Relaxed crystal structures

BeAl2SnN4 (Pmn21), relaxed in HSEsol:
{"group": "Pmn2_1", "cell": {"a": 6.188, "b": 5.402, "c": 5.012}, "sites": [["Al", "4b", 0.2511, 0.3381, 0], ["Sn", "2a", 0, 0.8465, -0.001], ["Be", "2a", 0, 0.18, 0.5032], ["N", "4b", 0.2283, 0.3352, 0.3752], ["N", "2a", 0, 0.8486, 0.4105], ["N", "2a", 0, 0.1965, 0.8568]]}

Be2SnSiN4 (I-4), relaxed in r2SCAN:
{"group": "I-4", "cell": {"a": 4.248, "c": 8.53}, "sites": [["Sn", "2a", 0, 0, 0], ["Be", "2b", 0, 0, 0.5], ["Be", "2c", 0, 0.5, 0.25], ["Si", "2d", 0, 0.5, 0.75], ["N", "8g", 0.2826, 0.2707, 0.1366]]}

BeAl2SnN4 (Cm), relaxed in r2SCAN:
{"group": "Cm", "cell": {"a": 15.618, "b": 6.229, "c": 5.427, "beta": 103.33}, "sites": [["Sn", "2a", 0, 0, 0], ["Be", "2a", 0.5042, 0, 0.0272], ["Al", "4b", 0.0031, 0.25, 0.5089], ["Be", "2a", 0.1691, 0, 0.793], ["Sn", "2a", 0.6692, 0, 0.7932], ["Al", "4b", 0.1685, 0.2478, 0.2922], ["Sn", "2a", 0.3373, 0, 0.5821], ["Be", "2a", 0.836, 0, 0.5554], ["Al", "4b", 0.3361, 0.2496, 0.0749], ["N", "2a", 0.1358, 0, 0.0893], ["N", "2a", 0.6224, 0, 0.1188], ["N", "4b", 0.1274, 0.2249, 0.5927], ["N", "2a", 0.8065, 0, 0.8722], ["N", "2a", 0.2873, 0, 0.8978], ["N", "4b", 0.293, 0.2713, 0.3721], ["N", "2a", 0.4739, 0, 0.6752], ["N", "2a", 0.9537, 0, 0.616], ["N", "4b", 0.4601, 0.226, 0.1554]]}

BeAl2SnN4 (Pmc21), relaxed in r2SCAN:
{"group": "Pmc2_1", "cell": {"a": 6.23, "b": 5.42, "c": 10.146}, "sites": [["Sn", "2a", 0, 0.6774, 0], ["Be", "2b", 0.5, 0.6563, 0.0018], ["Al", "4c", 0.2498, 0.1719, 0.002], ["Be", "2a", 0, -0.0021, 0.2514], ["Sn", "2b", 0.5, -0.0018, 0.2512], ["Al", "4c", 0.249, 0.499, 0.2502], ["N", "2a", 0, 0.6791, 0.2023], ["N", "2b", 0.5, 0.6421, 0.1794], ["N", "4c", 0.2248, 0.171, 0.1883], ["N", "2b", 0.5, 0.0108, 0.4568], ["N", "2a", 0, 0.9714, 0.4278], ["N", "4c", 0.273, 0.5025, 0.4364]]}

MgSc2SnN4 (I4/mmm), relaxed in r2SCAN:
{"group": "I4/mmm", "cell": {"a": 4.476, "c": 9.024}, "sites": [["Sn", "2a", 0, 0, 0], ["Mg", "2b", 0, 0, 0.5], ["Sc", "4d", 0, 0.5, 0.25], ["N", "4c", 0, 0.5, 0], ["N", "4e", 0, 0, 0.2429]]}

BeAl2SnN4 (Pmc21), relaxed in HSEsol:
{"group": "Pmc2_1", "cell": {"a": 6.186, "b": 5.385, "c": 10.073}, "sites": [["Sn", "2a", 0, 0.6782, 0], ["Be", "2b", 0.5, 0.6575, 0.0019], ["Al", "4c", 0.2497, 0.1724, 0.0021], ["Be", "2a", 0, -0.0022, 0.2515], ["Sn", "2b", 0.5, -0.0016, 0.2514], ["Al", "4c", 0.2489, 0.4991, 0.2502], ["N", "2a", 0, 0.6799, 0.2019], ["N", "2b", 0.5, 0.6437, 0.1796], ["N", "4c", 0.2253, 0.1703, 0.1887], ["N", "2b", 0.5, 0.0109, 0.4563], ["N", "2a", 0, 0.9718, 0.4278], ["N", "4c", 0.2724, 0.5012, 0.437]]}
